Relaxed surfaces of FeGa2Al6 (P-62m)

Miller indices refer to the conventional cell with roughly a = 7.0 Å, c = 3.4 Å. A slab's termination, or an adsorbate's site, needn't be the most stable one. Unless it was free, the lattice is the bulk crystal's, which may come from another functional.

A (10-10) slab (12 Al, 2 Fe and 4 Ga atoms), relaxed in r2SCAN:
18
Lattice="3.2737 0 0 0 6.998 0 0 0 24.5908" pbc="T T F"
Ga 1.637 0.036 7.045
Al 0 4.952 7.172
Al 1.637 2.542 7.624
Al 0 0.881 9.229
Fe 0 3.47 9.168
Al 1.637 5.325 9.292
Al 1.637 2.573 10.741
Ga 1.637 6.978 11.325
Al 0 4.726 11.441
Al 0 1.228 13.149
Ga 1.637 3.48 13.267
Al 1.637 6.073 13.85
Al 1.637 1.828 15.299
Al 0 4.382 15.363
Fe 0 6.971 15.424
Al 1.637 6.043 16.967
Al 0 1.455 17.419
Ga 1.637 3.537 17.547

A (10-11) slab (48 Al, 8 Fe and 16 Ga atoms, net moment 0.4 μB), relaxed in r2SCAN with the first 26 atoms held:
72
Lattice="7.7259 0 0 1.3872 12.4817 0 0 0 25.6615" pbc="T T F"
Ga 7.032 3.572 10.91
Ga 3.863 9.813 10.91
Al 4.316 3.277 11.39
Fe 3.169 5.536 11.39
Al 1.147 9.518 11.39
Fe 7.726 11.777 11.39
Ga 2.476 1.26 11.871
Ga 7.032 7.5 11.871
Al 1.664 3.766 12.093
Al 6.221 10.007 12.093
Al 7.486 1.3 12.433
Al 4.316 7.54 12.433
Al 4.834 0.542 12.831
Al 1.664 6.783 12.831
Al 7.214 5.087 13.228
Al 4.044 11.328 13.228
Al 4.099 5.004 13.568
Al 8.656 11.245 13.568
Ga 5.645 2.868 13.79
Ga 2.476 9.109 13.79
Al 2.929 2.573 14.271
Fe 1.782 4.832 14.271
Al 7.486 8.814 14.271
Fe 6.338 11.073 14.271
Ga 1.088 0.555 14.751
Ga 5.645 6.796 14.751
Al 4.081 8.39 7.407
Al 2.237 6.52 7.548
Al 5.368 0.27 7.652
Al 7.668 2.076 7.885
Ga 0.793 4.378 7.879
Al 7.004 6.407 7.964
Ga 5.109 10.63 8.095
Al 2.206 0.331 8.322
Al 2.392 10.275 8.322
Al 5.745 4.092 8.459
Fe 4.617 6.344 8.502
Fe 8.981 12.353 8.524
Ga 3.951 2.087 8.911
Ga 8.475 8.209 9.016
Al 3.121 4.506 9.173
Al 7.502 10.62 9.263
Al 5.807 8.304 9.482
Al 6.242 1.264 10.029
Al 3.08 7.504 9.997
Al 0.916 5.75 10.317
Al 5.42 12.126 10.394
Al 5.478 5.716 10.694
Al 2.29 11.981 10.673
Al 8.003 3.096 14.979
Al 4.825 9.319 14.964
Al 6.049 0.615 15.27
Al 2.913 6.847 15.324
Al 7.986 6.095 15.61
Al 4.803 12.331 15.651
Al 2.535 10.589 16.19
Al 2.833 4.311 16.447
Al 7.251 10.531 16.432
Ga 4.182 2.143 16.692
Ga 0.965 8.398 16.759
Fe 0.54 4.192 17.096
Al 6.001 8.174 17.209
Fe 4.876 10.395 17.151
Al 6.593 2.521 17.317
Al 1.556 2.084 17.456
Ga 8.817 12.477 17.553
Al 6.418 5.368 17.698
Al 3.357 8.558 17.725
Ga 4.129 6.176 17.752
Al 6.192 12.412 18.019
Al 1.491 6.177 18.057
Al 3.56 12.073 18.217

A (11-20) slab (24 Al, 4 Fe and 8 Ga atoms, net moment 0.8 μB), relaxed in r2SCAN with the first 14 atoms held:
36
Lattice="3.2737 0 0 0 12.1244 0 0 0 28.9622" pbc="T T F"
Al 1.637 4.51 12.206
Al 1.637 7.615 12.206
Ga 1.637 2.022 13.102
Fe 0 6.062 13.102
Ga 1.637 10.103 13.102
Al 0 0 14.068
Al 0 3.868 14.368
Al 0 8.257 14.368
Al 1.637 6.062 14.894
Al 1.637 1.553 15.705
Al 1.637 10.572 15.705
Fe 0 0 16.601
Ga 1.637 4.04 16.601
Ga 1.637 8.084 16.601
Al 0 0 7.107
Al 1.637 1.6 8.694
Al 1.637 10.524 8.694
Ga 1.637 4.053 9.508
Ga 1.637 8.071 9.508
Fe 0 0 9.613
Al 0 6.062 10.494
Al 0 2.228 10.899
Al 0 9.896 10.899
Al 1.637 0 11.399
Al 0 6.062 17.515
Al 0 2.205 17.891
Al 0 9.92 17.891
Al 1.637 0 18.463
Al 1.637 4.496 19.125
Al 1.637 7.629 19.125
Fe 0 6.062 20.1
Ga 1.637 1.961 20.187
Ga 1.637 10.164 20.187
Al 0 3.774 21.156
Al 0 8.351 21.156
Al 1.637 6.062 21.86

A (21-30) slab (36 Al, 6 Fe and 12 Ga atoms, net moment 0.8 μB), relaxed in r2SCAN with the first 27 atoms held:
54
Lattice="3.2737 0 0 0 18.5173 0 0 0 29.8428" pbc="T T F"
Al 1.637 5.629 11.652
Al 1.637 10.21 11.708
Al 0 3.375 11.754
Ga 1.637 15.872 11.884
Al 1.637 13.258 12.295
Ga 1.637 1.321 12.649
Al 0 7.683 12.583
Fe 0 5.289 13.412
Al 0 11.424 13.609
Al 1.637 17.532 13.943
Al 1.637 3.596 13.999
Al 0 15.278 14.045
Ga 1.637 9.258 14.175
Al 1.637 6.644 14.586
Al 0 1.069 14.874
Ga 1.637 13.224 14.94
Fe 0 17.192 15.703
Al 0 4.81 15.9
Al 1.637 10.918 16.234
Al 0 8.664 16.336
Al 1.637 15.499 16.29
Ga 1.637 2.644 16.466
Al 1.637 0.03 16.877
Ga 1.637 6.61 17.231
Al 0 12.973 17.165
Fe 0 10.578 17.994
Al 0 16.713 18.191
Al 1.637 0.29 7.104
Al 0 16.422 7.346
Ga 1.637 14.419 7.879
Al 0 2.422 8.244
Fe 0 18.467 8.828
Al 1.637 12.266 9.264
Ga 1.637 4.03 9.548
Al 1.637 16.736 9.479
Al 0 9.861 9.598
Al 1.637 1.317 10.079
Ga 1.637 7.887 10.285
Al 0 14.347 10.257
Fe 0 11.924 11.03
Al 0 18.013 11.372
Al 1.637 4.317 18.52
Al 0 2.041 18.587
Al 1.637 8.82 18.56
Ga 1.637 14.54 18.831
Al 1.637 11.968 19.177
Al 0 6.43 19.431
Ga 1.637 18.499 19.589
Fe 0 4.014 20.281
Al 0 9.883 20.412
Al 1.637 2.251 20.856
Ga 1.637 7.95 21.218
Al 1.637 5.384 21.499
Al 0 3.492 22.734
